Relaxed surfaces of HoTm6S8 (Fm-3m)

Miller indices refer to the conventional cell with roughly a = 10.9 Å. A slab's termination, or an adsorbate's site, needn't be the most stable one. Unless it was free, the lattice is the bulk crystal's, which may come from another functional.

A (100) slab (2 Ho, 16 S and 12 Tm atoms), relaxed in r2SCAN with the first 15 atoms held:
30
Lattice="7.6417 0 0 0 7.6417 0 0 0 23.4678" pbc="T T F"
Ho 0 0 10.394
Tm 3.821 0 10.394
S 1.926 1.926 10.394
S 5.715 1.926 10.394
Tm 0 3.821 10.394
S 1.926 5.715 10.394
S 5.715 5.715 10.394
S 0 0 13.119
S 3.821 0 13.096
Tm 1.91 1.91 13.096
Tm 5.731 1.91 13.096
S 0 3.821 13.096
S 3.821 3.821 13.074
Tm 1.91 5.731 13.096
Tm 5.731 5.731 13.096
S 3.821 3.821 7.311
S 0 0 7.504
S 3.821 0 7.568
S 0 3.821 7.568
Tm 1.909 1.909 7.859
Tm 5.733 1.909 7.859
Tm 1.909 5.733 7.859
Tm 5.733 5.733 7.859
Tm 3.821 0 15.648
Tm 0 3.821 15.648
Ho 3.821 3.821 15.683
S 1.931 1.931 15.861
S 5.71 1.931 15.861
S 1.931 5.71 15.861
S 5.71 5.71 15.861
